Relaxed point defects in LaGeSe3 (P21/c)

Each is one defect in a periodic cell, named by the atoms that it adds and removes. Nearby atoms may have rearranged, and its site needn't be the most stable one. Unless it was free, the lattice is the bulk crystal's, which may come from another functional.

La in place of one Se atom (Ge12La13Se35, charge +3), relaxed in r2SCAN+rVV10:
60
Lattice="-6.9491 7.9566 -0.001 -7.343 0 -9.607 -6.5551 -7.9566 9.6051" pbc="T T T"
Se -9.796 2.379 -9.025
La -10.412 4.927 -7.329
La -7.466 1.112 -7.097
Se -13.244 3.736 -6.792
Ge -11.21 0.701 -5.626
Se -9.75 2.553 -5.406
Se -8.178 -1.442 -5.223
Se -13.184 1.27 -4.455
Se -6.123 1.614 -4.183
Ge -9.976 7.273 -4.191
Se -11.685 -2.662 -4.093
Ge -10.182 -0.84 -4.122
Se -11.639 5.697 -3.44
Se -14.819 4.112 -2.782
La -11.27 2.791 -2.659
Se -8.214 4.454 -2.629
La -13.839 -1.104 -2.402
La -7.21 -0.848 -2.39
La -10.675 -5.027 -2.318
Se -2.202 0.427 -2.257
Se -16.677 0.016 -2.103
Se -9.905 0.214 -2.039
La -10.221 6.133 -0.756
Ge -14.461 -4.831 -0.652
Se -12.979 1.311 -0.713
Ge -7.715 3.296 -0.661
Se -12.821 -6.525 -0.555
Se -11.497 -2.505 -0.569
Se -6.185 1.471 -0.605
Ge -14.316 3.28 -0.631
Se -9.883 3.039 0.29
Se -9.286 -5.481 0.518
Ge -5.979 -3 0.477
Se -7.947 -1.543 0.556
Se -14.943 -1.421 0.589
Ge -13.369 -3.182 0.662
Ge -6.406 4.699 0.766
Se -7.897 6.553 0.922
Se -4.446 -0.459 1.972
Se -11.157 -0.134 1.96
Se -18.309 -0.252 2.176
La -10.034 -3.039 2.303
La -7.218 0.808 2.372
La -14.019 0.998 2.351
Se -5.841 -4.164 2.571
Se -12.885 -4.092 2.751
La -9.959 4.787 2.868
Ge -10.833 -7.066 4.144
Se -9.189 -5.401 4.135
Ge -10.782 0.709 4.088
Se -7.808 -1.703 4.203
Se -14.812 -1.605 4.168
Se -9.073 2.355 4.257
Se -12.618 1.545 5.289
Se -11.278 -2.695 5.375
Ge -9.684 -0.946 5.395
Se -7.644 -3.899 6.881
La -12.938 -0.911 7.136
La -10.438 -4.939 7.245
Se -11.109 -2.518 9.116

La in place of one Se atom (Ge12La13Se35, charge +5), relaxed in r2SCAN+rVV10:
60
Lattice="-6.9491 7.9566 -0.001 -7.343 0 -9.607 -6.5551 -7.9566 9.6051" pbc="T T T"
Se -9.771 2.455 -9.006
La -7.401 1.081 -7.258
La -10.525 4.981 -7.26
Se -13.288 3.704 -6.765
Ge -10.923 0.784 -5.586
Se -8.477 -1.335 -5.458
Se -9.573 2.651 -5.446
Se -11.829 -2.601 -4.293
Se -6.18 1.515 -4.316
Se -11.778 5.511 -4.311
Ge -10.062 7.179 -4.119
Ge -10.27 -0.885 -3.989
Se -15.271 4.467 -2.974
Se -7.626 4.182 -2.756
La -14.091 -1.215 -2.664
La -10.432 3.494 -2.57
La -10.863 -4.996 -2.462
La -6.746 -0.959 -2.474
Se -13.002 1.708 -2.343
Se -9.493 0.394 -2.173
Se -16.677 0.134 -2.084
Se -2.569 0.191 -2.077
Ge -14.49 3.244 -1.158
Ge -14.514 -4.722 -0.651
Se -11.375 -2.464 -0.653
Ge -7.377 3.169 -0.678
Se -12.846 -6.396 -0.557
Se -4.433 -2.229 -0.591
Se -5.945 1.327 -0.589
La -11.558 0.508 -0.033
Ge -6.279 -3.332 0.336
Se -16.121 2.395 0.321
Se -14.592 -1.046 0.411
Se -9.447 2.621 0.419
Ge -13.334 -3.053 0.585
Se -7.916 -1.61 0.574
Se -7.926 6.544 0.669
Ge -6.39 4.766 0.796
Se -18.015 -0.044 2.011
Se -4.434 -0.097 2.093
Se -12.584 3.164 2.075
La -7.267 0.951 2.225
La -10.033 -3.114 2.293
La -10.105 5.049 2.334
Se -11.732 -0.554 2.563
Se -12.898 -4.018 2.664
La -14.538 0.895 2.756
Se -9.221 2.512 4.043
Se -7.889 -1.474 4.138
Ge -10.807 -7.112 4.153
Ge -10.865 0.862 4.238
Se -9.333 -5.24 4.268
Se -14.825 -1.707 4.279
Se -12.755 1.642 5.384
Se -11.333 -2.586 5.476
Ge -9.791 -0.856 5.457
Se -7.749 -3.941 6.847
La -10.538 -4.971 7.264
La -13.2 -0.873 7.305
Se -11.058 -2.473 9.169

La in place of one Se atom (Ge12La13Se35, charge -1), relaxed in r2SCAN+rVV10:
60
Lattice="-6.9491 7.9566 -0.001 -7.343 0 -9.607 -6.5551 -7.9566 9.6051" pbc="T T T"
Se -9.681 2.34 -8.91
La -10.507 4.904 -7.264
La -7.496 1.15 -7.062
Se -13.437 3.788 -6.827
Ge -11.261 1.198 -5.915
Se -9.619 2.859 -5.162
Se -8.1 -1.165 -5.148
Ge -10.31 -0.542 -4.415
Se -13.163 1.322 -4.273
Se -11.537 -2.615 -4.239
Se -6.141 1.768 -4.187
Ge -9.995 7.255 -4.131
Se -11.762 5.829 -3.382
Se -14.931 4.318 -2.756
La -11.318 2.92 -2.582
Se -8.255 4.727 -2.52
La -10.673 -4.987 -2.446
La -13.691 -1.073 -2.434
La -7.265 -0.498 -2.228
Se -10.123 0.222 -2.156
Se -16.691 0.019 -2.122
Ge -7.991 2.866 -0.956
Se -13.14 1.403 -0.702
Ge -14.409 -4.828 -0.617
Se -11.51 -2.508 -0.63
La -3.393 -1.544 -0.634
Ge -14.488 3.397 -0.597
Se -12.733 -6.464 -0.54
Se -5.286 0.915 -0.548
Se -10.104 3.358 0.283
Se -9.482 -5.474 0.473
Ge -6.05 -2.949 0.499
Se -14.987 -1.473 0.549
Ge -6.569 4.369 0.514
Se -8.022 -1.357 0.623
Ge -13.347 -3.161 0.673
Se -7.692 6.534 0.756
Se -11.361 -0.258 1.956
Se -4.285 -1.207 2.1
La -9.933 -3.014 2.312
Se -18.367 -0.256 2.266
La -14.125 1.028 2.273
La -6.612 0.7 2.395
Se -6.033 -4.218 2.536
Se -12.797 -4.069 2.741
La -9.377 4.731 2.885
Se -14.956 -1.552 4.023
Ge -10.79 0.605 4.03
Se -9.187 -5.394 4.113
Se -8.98 2.105 4.082
Ge -10.836 -7.053 4.223
Se -7.732 -1.744 4.277
Se -12.553 1.459 5.313
Se -11.249 -2.751 5.448
Ge -9.665 -0.999 5.391
Se -7.595 -3.894 6.92
Se -8.534 -7.505 7.242
La -10.379 -5.095 7.267
La -12.803 -0.972 7.351
Se -11.061 -2.784 9.167

La in place of one Se atom (Ge12La13Se35, charge -3), loosely relaxed in r2SCAN+rVV10:
60
Lattice="-6.9491 7.9566 -0.001 -7.343 0 -9.607 -6.5551 -7.9566 9.6051" pbc="T T T"
Se -9.781 2.441 -9.122
La -10.472 4.948 -7.273
La -7.628 0.905 -7.238
Se -13.222 3.784 -7.025
Se -9.606 2.61 -5.469
Se -8.082 -1.268 -5.43
Ge -10.931 0.619 -5.122
Se -13.099 1.529 -4.466
Se -11.816 5.507 -4.352
Se -6.039 1.663 -4.233
Se -11.391 -2.415 -4.057
Ge -10.129 7.154 -4.141
Ge -10.256 -0.466 -2.97
Se -8.137 4.084 -2.766
La -11.204 3.147 -2.666
La -13.642 -0.978 -2.639
La -7.03 -0.956 -2.568
La -17.713 2.888 -2.514
Se -14.976 4.218 -2.501
Se -16.431 0.144 -2.255
Se -2.557 0.158 -2.123
Se -13.173 1.533 -0.882
Ge -7.358 3.167 -0.786
Se -11.744 5.504 -0.82
Se -12.889 -6.62 -0.721
Ge -14.408 -4.818 -0.717
Se -11.541 -2.553 -0.671
Se -5.889 1.332 -0.684
Ge -14.463 3.568 -0.282
La -10.82 0.36 0.337
Se -15.038 -1.532 0.502
Se -8.321 -1.112 0.498
Ge -6.317 4.835 0.544
Se -7.989 6.482 0.508
Se -9.498 -5.443 0.562
Se -9.189 2.763 0.622
Ge -13.366 -3.196 0.694
Ge -6.133 -2.917 1.213
Se -18.166 -0.135 2.048
Se -12.052 2.868 2.201
Se -4.141 -0.236 2.312
La -10.016 -3.06 2.435
Se -12.119 -1.008 2.442
La -14.307 0.896 2.366
La -7.083 0.946 2.435
Se -12.844 -4.342 2.671
La -9.661 5.051 2.752
Ge -10.498 0.966 3.566
Ge -10.795 -7.109 4.122
Se -9.129 -5.403 4.225
Se -7.657 -1.675 4.153
Se -14.837 -1.574 4.241
Se -8.866 2.677 4.404
Ge -9.649 -0.715 5.211
Se -12.343 1.313 5.242
Se -11.15 -2.624 5.437
Se -7.535 -3.849 6.824
La -13.273 -1.03 7.034
La -10.304 -4.96 7.22
Se -10.995 -2.362 8.976

La in place of one Se atom (Ge12La13Se35, charge +2, atomic moments summing to 0.6 μB), relaxed in r2SCAN+rVV10:
60
Lattice="-6.9491 7.9566 -0.001 -7.343 0 -9.607 -6.5551 -7.9566 9.6051" pbc="T T T"
Se -9.787 2.373 -8.953
La -10.39 4.945 -7.26
La -7.479 1.144 -7.034
Se -13.255 3.762 -6.737
Ge -11.234 0.971 -5.941
Se -9.652 2.728 -5.268
Se -8.15 -1.348 -5.219
Se -13.163 1.209 -4.398
Ge -10.261 -0.616 -4.328
Se -11.641 -2.582 -4.167
Ge -9.973 7.288 -4.16
Se -6.106 1.641 -4.144
Se -11.676 5.736 -3.444
Se -14.848 4.114 -2.797
La -11.339 2.796 -2.713
Se -8.143 4.465 -2.599
La -10.71 -5.016 -2.389
La -13.796 -1.115 -2.413
La -7.276 -0.834 -2.388
Se -2.186 0.424 -2.229
Se -16.683 0.014 -2.12
Se -9.963 0.243 -2.131
La -10.229 6.061 -0.778
Se -13.015 1.319 -0.699
Ge -14.463 -4.84 -0.619
Se -11.517 -2.507 -0.609
Se -6.187 1.471 -0.575
Ge -14.38 3.273 -0.635
Ge -7.72 3.303 -0.614
Se -12.807 -6.511 -0.537
Se -9.91 3.06 0.287
Se -9.364 -5.495 0.493
Ge -6.015 -3.006 0.522
Se -7.98 -1.527 0.57
Se -14.965 -1.438 0.585
Ge -13.368 -3.175 0.667
Ge -6.407 4.714 0.805
Se -7.871 6.591 0.923
Se -4.532 -0.918 1.736
Se -11.267 -0.214 1.964
Se -18.32 -0.243 2.221
La -10.023 -3.046 2.304
La -14.059 0.998 2.33
La -6.989 0.736 2.444
Se -5.806 -4.239 2.56
Se -12.865 -4.064 2.76
La -9.798 4.762 2.903
Se -9.167 -5.394 4.14
Ge -10.8 0.648 4.065
Ge -10.825 -7.047 4.175
Se -7.794 -1.761 4.224
Se -14.801 -1.574 4.189
Se -9.053 2.245 4.2
Se -12.593 1.526 5.31
Se -11.275 -2.731 5.421
Ge -9.683 -0.982 5.393
Se -7.638 -3.914 6.909
La -12.916 -0.91 7.181
La -10.431 -4.954 7.292
Se -11.092 -2.531 9.16

La in place of one Se atom (Ge12La13Se35, charge -2, atomic moments summing to 0.5 μB), loosely relaxed in r2SCAN+rVV10:
60
Lattice="-6.9491 7.9566 -0.001 -7.343 0 -9.607 -6.5551 -7.9566 9.6051" pbc="T T T"
Se -9.706 2.5 -9.069
La -7.617 0.942 -7.208
La -10.428 4.944 -7.248
Se -13.169 3.807 -6.961
Se -9.581 2.592 -5.39
Se -8.238 -1.406 -5.335
Ge -11.061 0.703 -5.295
Se -13.079 1.578 -4.408
Se -11.618 -2.529 -4.269
Se -11.807 5.489 -4.274
Se -6.092 1.575 -4.186
Ge -10.106 7.141 -4.09
Ge -9.967 -0.801 -3.685
Se -7.997 4.171 -2.789
La -13.792 -1.019 -2.649
La -10.809 -5.037 -2.548
La -10.992 3.245 -2.543
Se -15.067 4.287 -2.464
La -6.867 -1.03 -2.408
Se -16.458 0.207 -2.249
Se -2.548 0.15 -2.07
Se -12.95 1.435 -1.075
Se -11.533 -2.455 -0.793
Ge -7.333 3.213 -0.779
Se -12.85 -6.564 -0.677
Se -4.799 -2.453 -0.661
Ge -14.316 -4.699 -0.624
Se -5.868 1.387 -0.643
Ge -14.422 3.467 -0.292
Se -15.073 -1.488 0.47
Se -8.249 -1.056 0.508
La -10.789 0.319 0.45
Se -9.282 2.784 0.463
Se -9.471 -5.499 0.596
Ge -6.319 4.844 0.62
Se -7.983 6.495 0.602
Ge -13.259 -3.017 0.783
Ge -6.314 -2.963 1.338
Se -18.201 -0.169 2.121
Se -4.185 -0.094 2.136
Se -12.142 2.738 2.109
La -9.928 -3.132 2.45
Se -12.153 -1.128 2.443
La -14.379 0.847 2.428
La -7.077 1.013 2.454
La -10.097 5.027 2.488
Se -12.769 -4.403 2.662
Ge -10.51 0.988 3.587
Se -7.668 -1.622 4.146
Ge -10.811 -7.137 4.189
Se -9.141 -5.431 4.284
Se -14.832 -1.599 4.269
Se -8.945 2.752 4.286
Ge -9.658 -0.682 5.214
Se -12.372 1.323 5.228
Se -11.114 -2.6 5.46
Se -7.512 -3.878 6.852
La -13.208 -0.972 7.086
La -10.282 -4.95 7.25
Se -11.009 -2.359 9.015

La in place of one Se atom (Ge12La13Se35, charge -4, atomic moments summing to 0.5 μB), loosely relaxed in r2SCAN+rVV10:
60
Lattice="-6.9491 7.9566 -0.001 -7.343 0 -9.607 -6.5551 -7.9566 9.6051" pbc="T T T"
Se -9.777 2.443 -9.112
La -7.642 0.893 -7.206
La -10.443 4.944 -7.244
Se -13.175 3.777 -7.008
Se -8.145 -1.268 -5.393
Se -9.603 2.608 -5.44
Ge -10.939 0.631 -5.059
Se -13.108 1.553 -4.449
Se -11.81 5.527 -4.314
Se -11.467 -2.514 -4.161
Se -6.039 1.648 -4.235
Ge -10.119 7.152 -4.144
Ge -10.301 -0.273 -2.848
Se -8.101 4.128 -2.751
La -13.591 -1.001 -2.683
La -10.801 -5.033 -2.612
La -11.175 3.137 -2.618
La -7.131 -0.918 -2.542
Se -14.954 4.21 -2.499
Se -16.407 0.165 -2.275
Se -2.542 0.169 -2.126
Se -13.21 1.5 -0.845
Ge -7.373 3.174 -0.765
Se -11.722 5.492 -0.751
Se -12.872 -6.611 -0.728
Ge -14.396 -4.816 -0.697
Se -11.546 -2.584 -0.714
Se -5.89 1.343 -0.687
Ge -14.483 3.542 -0.287
La -10.763 0.321 0.181
Se -15.049 -1.558 0.482
Se -8.286 -1.122 0.499
Se -7.97 6.487 0.54
Se -9.521 -5.429 0.556
Ge -6.311 4.827 0.569
Ge -13.344 -3.185 0.701
Se -9.19 2.755 0.655
Ge -6.133 -2.993 1.23
Se -18.166 -0.141 2.059
Se -12.049 2.853 2.2
La -14.292 0.89 2.316
La -10.015 -3.039 2.418
Se -12.111 -1.008 2.35
Se -4.139 -0.174 2.356
La -7.075 0.957 2.44
Se -12.844 -4.35 2.675
La -9.794 5.051 2.753
Ge -10.482 0.937 3.544
Ge -10.78 -7.103 4.126
Se -7.663 -1.67 4.136
Se -9.12 -5.396 4.195
Se -14.822 -1.561 4.228
Se -8.857 2.67 4.371
Ge -9.629 -0.712 5.21
Se -12.349 1.261 5.212
Se -11.14 -2.613 5.425
Se -7.537 -3.864 6.836
La -13.26 -1.034 7.051
La -10.303 -4.957 7.212
Se -10.996 -2.372 8.976

Ge in place of one La atom (Ge13La11Se36, charge +1, atomic moments summing to 1.3 μB), loosely relaxed in r2SCAN+rVV10:
60
Lattice="-6.9491 7.9566 -0.001 -7.343 0 -9.607 -6.5551 -7.9566 9.6051" pbc="T T T"
Se -9.867 2.444 -9.086
Ge -7.026 0.854 -7.879
La -10.482 4.919 -7.206
Se -13.305 3.827 -6.867
Ge -11.109 0.87 -5.532
Se -9.583 2.609 -5.405
Se -8.135 -1.555 -5.303
Se -13.026 1.468 -4.273
Se -11.633 -2.528 -4.173
Se -11.694 5.45 -4.209
Ge -10.076 7.162 -4.177
Ge -9.995 -0.815 -4.129
Se -6.048 1.599 -4.087
Se -8.059 4.139 -2.703
Se -14.889 4.177 -2.727
La -10.87 3.004 -2.467
La -10.728 -4.955 -2.42
La -13.72 -1.004 -2.413
La -6.749 -0.945 -2.383
Se -16.524 0.15 -2.077
Se -9.577 0.213 -2.074
Se -2.609 0.15 -2.103
Se -12.922 -6.55 -0.701
Ge -14.426 3.157 -0.665
Ge -14.534 -4.774 -0.61
Se -11.473 -2.48 -0.56
Se -12.866 1.39 -0.624
Ge -7.58 3.202 -0.621
Se -11.429 5.52 -0.561
Se -5.962 1.471 -0.525
Se -9.372 -5.525 0.537
Se -14.916 -1.467 0.64
Se -7.956 -1.445 0.624
Se -9.418 2.459 0.622
Ge -13.298 -3.185 0.743
Ge -6.34 -3.177 0.676
Ge -6.409 4.839 0.674
Se -7.903 6.678 0.688
Se -11.282 -0.209 2.095
Se -4.356 -0.213 2.092
Se -18.204 -0.099 2.072
La -10.011 -3.016 2.385
La -14.05 0.984 2.418
La -7.147 0.968 2.441
La -9.993 4.982 2.467
Se -12.841 -4.31 2.721
Se -5.85 -4.166 2.733
Ge -10.831 -7.057 4.183
Se -9.149 -5.389 4.184
Se -14.758 -1.547 4.212
Ge -10.79 0.776 4.157
Se -9.2 2.53 4.226
Se -7.793 -1.576 4.261
Se -11.274 -2.615 5.408
Se -12.658 1.512 5.386
Ge -9.676 -0.861 5.474
Se -7.576 -3.801 6.918
La -13.363 -1.045 7.121
La -10.397 -4.969 7.276
Se -11.101 -2.4 9.047

Ge in place of one La atom (Ge13La11Se36, charge +3), loosely relaxed in r2SCAN+rVV10:
60
Lattice="-6.9491 7.9566 -0.001 -7.343 0 -9.607 -6.5551 -7.9566 9.6051" pbc="T T T"
Se -9.89 2.418 -9.127
La -10.507 4.844 -7.213
Se -13.388 3.907 -6.822
Ge -11.175 0.934 -5.557
Se -8.176 -1.605 -5.282
Se -9.589 2.574 -5.333
Se -11.675 -2.518 -4.152
Se -13.037 1.447 -4.233
Se -11.706 5.458 -4.2
Ge -10.058 7.13 -4.18
Se -6.049 1.583 -4.09
Ge -9.965 -0.925 -4.022
Se -8.094 4.131 -2.68
Se -14.785 4.225 -2.732
La -10.604 -4.939 -2.426
La -13.773 -1.033 -2.37
La -10.904 3.019 -2.432
La -6.644 -0.884 -2.305
Se -16.557 0.1 -2.069
Se -2.604 0.14 -2.111
Se -9.562 0.213 -2.054
Se -12.908 -6.51 -0.938
Ge -14.611 -4.76 -0.707
Ge -14.372 3.151 -0.67
Se -12.859 1.352 -0.603
Se -11.469 -2.531 -0.5
Ge -7.667 3.32 -0.542
Se -11.367 5.553 -0.499
Se -6.006 1.616 -0.437
Se -9.339 -5.521 0.499
Se -7.941 -1.443 0.598
Se -9.485 2.464 0.649
Ge -13.328 -3.314 0.693
Ge -6.308 -3.174 0.689
Se -14.905 -1.56 0.678
Ge -6.48 5.001 0.75
Se -7.829 6.998 0.853
Ge -13.167 -6.989 1.418
Se -11.257 -0.213 2.099
Se -4.374 -0.193 2.113
Se -18.081 -0.09 2.071
La -9.962 -3.017 2.359
La -14.036 0.96 2.412
La -7.218 0.987 2.439
La -10.033 4.97 2.496
Se -12.991 -4.719 2.606
Se -5.868 -4.15 2.763
Ge -10.779 -7.043 4.23
Se -9.123 -5.384 4.152
Se -14.758 -1.594 4.184
Se -7.808 -1.569 4.237
Ge -10.792 0.768 4.173
Se -9.196 2.527 4.252
Se -11.306 -2.659 5.336
Se -12.664 1.528 5.379
Ge -9.701 -0.901 5.466
Se -7.64 -3.794 6.836
La -13.371 -1.082 7.029
La -10.452 -4.955 7.29
Se -11.168 -2.377 9.061

Ge in place of one La atom (Ge13La11Se36, charge -1), relaxed in r2SCAN+rVV10:
60
Lattice="-6.9491 7.9566 -0.001 -7.343 0 -9.607 -6.5551 -7.9566 9.6051" pbc="T T T"
Se -9.918 2.521 -9.152
La -10.422 4.954 -7.225
Ge -7.451 0.31 -7.085
Se -13.206 3.786 -6.912
Ge -11.11 0.885 -5.547
Se -9.597 2.648 -5.419
Se -8.094 -1.618 -5.334
Se -13.032 1.468 -4.281
Se -11.586 -2.503 -4.209
Ge -9.997 -0.74 -4.198
Se -11.669 5.441 -4.156
Ge -10.075 7.186 -4.163
Se -6.074 1.572 -4.09
Se -14.963 4.187 -2.716
Se -8.06 4.227 -2.7
La -10.834 2.994 -2.475
La -10.855 -4.961 -2.435
La -13.714 -1.026 -2.428
La -6.723 -0.956 -2.359
Se -16.489 0.208 -2.116
Se -9.53 0.213 -2.118
Se -2.602 0.183 -2.093
Se -12.867 -6.543 -0.725
Se -12.882 1.418 -0.661
Ge -14.475 3.157 -0.678
Ge -7.562 3.206 -0.663
Ge -14.482 -4.834 -0.616
Se -11.498 -2.48 -0.592
Se -5.97 1.465 -0.574
Se -11.444 5.487 -0.544
Se -9.397 -5.536 0.541
Se -14.909 -1.435 0.62
Se -7.963 -1.43 0.621
Se -9.407 2.454 0.573
Ge -13.332 -3.227 0.72
Ge -6.391 -3.187 0.663
Ge -6.385 4.798 0.654
Se -7.937 6.595 0.723
Se -11.265 -0.172 2.036
Se -18.435 -0.203 2.147
Se -4.337 -0.185 2.059
La -10.106 -3.017 2.375
La -14.061 0.975 2.389
La -7.116 0.981 2.412
La -10.071 4.964 2.403
Se -12.792 -4.17 2.743
Se -5.891 -4.175 2.722
Se -9.212 -5.414 4.136
Ge -10.77 0.799 4.098
Ge -10.868 -7.101 4.167
Se -14.756 -1.523 4.22
Se -7.786 -1.546 4.227
Se -9.198 2.568 4.169
Se -12.67 1.527 5.278
Se -11.243 -2.548 5.417
Ge -9.651 -0.812 5.451
Se -7.553 -3.808 6.899
La -13.321 -0.937 7.137
La -10.372 -4.931 7.25
Se -11.124 -2.365 9.006

Ge in place of one La atom (Ge13La11Se36, charge +2, atomic moments summing to 0.7 μB), loosely relaxed in r2SCAN+rVV10:
60
Lattice="-6.9491 7.9566 -0.001 -7.343 0 -9.607 -6.5551 -7.9566 9.6051" pbc="T T T"
Se -9.883 2.401 -9.126
La -10.505 4.829 -7.199
Se -13.364 3.891 -6.841
Ge -11.134 0.841 -5.509
Se -9.625 2.593 -5.361
Se -8.158 -1.604 -5.231
Se -13.058 1.434 -4.259
Se -11.717 5.474 -4.196
Ge -10.061 7.13 -4.173
Se -11.656 -2.536 -4.13
Ge -10.01 -0.83 -4.071
Se -6.046 1.585 -4.095
Se -14.788 4.205 -2.727
Se -8.126 4.155 -2.688
La -10.931 3.006 -2.467
La -10.6 -4.925 -2.436
La -13.746 -1.019 -2.394
La -6.721 -0.89 -2.323
Se -16.546 0.107 -2.072
Se -2.597 0.143 -2.108
Se -9.586 0.221 -2.035
Se -12.903 -6.503 -0.939
Ge -14.615 -4.755 -0.704
Ge -14.374 3.159 -0.655
Se -12.869 1.352 -0.596
Ge -7.678 3.322 -0.564
Se -11.465 -2.525 -0.495
Se -6.027 1.617 -0.48
Se -11.38 5.541 -0.521
Se -9.347 -5.509 0.515
Se -7.93 -1.45 0.627
Ge -13.322 -3.312 0.695
Ge -6.297 -3.173 0.697
Se -14.903 -1.563 0.68
Se -9.475 2.489 0.666
Ge -6.459 4.977 0.733
Se -7.81 6.974 0.855
Ge -13.171 -6.996 1.415
Se -11.268 -0.223 2.108
Se -4.377 -0.205 2.101
Se -18.077 -0.092 2.068
La -9.954 -3.009 2.375
La -14.036 0.964 2.41
La -7.165 0.991 2.44
La -10.02 4.993 2.524
Se -12.977 -4.714 2.606
Se -5.852 -4.169 2.762
Ge -10.778 -7.046 4.23
Se -9.122 -5.384 4.163
Se -14.761 -1.584 4.184
Se -7.809 -1.568 4.245
Ge -10.793 0.774 4.174
Se -9.196 2.525 4.243
Se -11.304 -2.656 5.342
Se -12.668 1.523 5.385
Ge -9.7 -0.892 5.468
Se -7.648 -3.779 6.845
La -13.376 -1.085 7.043
La -10.44 -4.966 7.282
Se -11.155 -2.384 9.039

Ge in place of one Se atom (Ge13La12Se35, charge +2), loosely relaxed in r2SCAN+rVV10:
60
Lattice="-6.9491 7.9566 -0.001 -7.343 0 -9.607 -6.5551 -7.9566 9.6051" pbc="T T T"
Se -9.74 2.46 -9.072
La -10.449 4.962 -7.263
La -7.544 1.014 -7.184
Se -13.261 3.851 -6.872
Se -9.584 2.597 -5.404
Se -8.204 -1.396 -5.3
Ge -11.05 0.723 -5.245
Se -13.072 1.54 -4.29
Se -6.077 1.584 -4.27
Se -11.646 5.44 -4.257
Se -11.563 -2.487 -4.195
Ge -10.017 7.175 -4.187
Ge -9.914 -0.756 -3.653
Se -14.959 4.182 -2.821
Se -8.016 4.144 -2.742
La -10.835 -5.001 -2.558
La -13.793 -1.011 -2.555
La -6.713 -0.987 -2.569
La -10.861 3.127 -2.513
Se -16.549 0.17 -2.161
Se -2.585 0.173 -2.117
Ge -14.499 3.162 -0.784
Se -12.849 -6.533 -0.709
Ge -14.427 -4.795 -0.725
Se -11.471 -2.495 -0.685
Se -12.857 1.408 -0.728
Se -5.943 1.393 -0.654
Ge -7.504 3.162 -0.689
Se -11.477 5.609 -0.633
Ge -10.226 -0.142 -0.287
Se -9.386 -5.547 0.461
Ge -6.342 -3.225 0.54
Se -14.921 -1.412 0.548
Se -9.436 2.476 0.5
Se -8.003 -1.332 0.552
Se -7.98 6.547 0.627
Ge -13.36 -3.159 0.652
Ge -6.413 4.798 0.663
Se -18.237 -0.162 2.035
Se -11.385 -0.365 2.076
Se -4.202 -0.148 2.215
La -9.945 -3.116 2.42
La -14.161 1.004 2.354
La -6.955 1.025 2.449
La -9.978 5.068 2.504
Se -5.92 -4.098 2.646
Se -12.787 -4.145 2.678
Ge -10.789 -7.152 4.092
Ge -10.745 0.802 4.072
Se -9.168 2.534 4.099
Se -9.16 -5.429 4.166
Se -14.724 -1.535 4.181
Se -7.772 -1.547 4.18
Se -12.667 1.517 5.212
Se -11.243 -2.598 5.375
Ge -9.666 -0.858 5.401
Se -7.592 -3.823 6.821
La -13.311 -1 7.142
La -10.388 -4.972 7.21
Se -11.098 -2.464 9.013

Ge in place of one Se atom (Ge13La12Se35, charge +4), loosely relaxed in r2SCAN+rVV10:
60
Lattice="-6.9491 7.9566 -0.001 -7.343 0 -9.607 -6.5551 -7.9566 9.6051" pbc="T T T"
Se -9.794 2.443 -9.041
La -10.423 4.969 -7.276
La -7.505 1.141 -7.147
Se -13.266 3.833 -6.811
Ge -11.196 0.772 -5.554
Se -9.679 2.588 -5.399
Se -8.15 -1.414 -5.293
Se -13.115 1.421 -4.336
Se -11.659 -2.596 -4.171
Se -6.118 1.671 -4.205
Ge -10.081 7.187 -4.202
Ge -10.128 -0.802 -4.128
Se -11.696 5.513 -3.771
Se -14.914 4.187 -2.813
La -7.006 -0.821 -2.504
La -10.983 2.842 -2.528
Se -8.279 4.466 -2.527
La -10.804 -4.978 -2.396
La -13.816 -1.08 -2.446
Se -16.63 0.107 -2.088
Se -2.434 0.16 -2.108
Se -9.744 0.17 -2.031
Ge -14.412 3.077 -0.854
Ge -9.832 5.899 -0.943
Ge -14.457 -4.8 -0.664
Se -12.889 1.33 -0.685
Se -12.844 -6.524 -0.575
Se -11.458 -2.466 -0.567
Se -6.065 1.468 -0.627
Ge -7.653 3.194 -0.59
Se -9.269 -5.471 0.542
Se -9.66 2.666 0.481
Ge -13.348 -3.155 0.644
Se -14.95 -1.424 0.573
Se -7.859 -1.411 0.562
Ge -6.555 -3.3 0.75
Ge -6.389 4.726 0.708
Se -7.994 6.536 0.751
Se -4.357 -0.298 2.021
Se -11.241 -0.168 2.009
Se -18.296 -0.182 2.136
La -10.095 -2.99 2.364
La -14.069 0.927 2.392
La -7.116 0.954 2.475
Se -5.821 -4.175 2.72
Se -12.883 -4.08 2.739
La -9.881 4.913 2.701
Ge -10.829 -7.058 4.143
Ge -10.795 0.759 4.097
Se -9.173 -5.399 4.155
Se -14.794 -1.574 4.215
Se -7.814 -1.599 4.22
Se -9.145 2.454 4.248
Se -12.659 1.576 5.291
Se -11.266 -2.649 5.403
Ge -9.691 -0.872 5.433
Se -7.61 -3.893 6.851
La -13.026 -0.873 7.114
La -10.393 -4.922 7.258
Se -11.109 -2.454 9.078
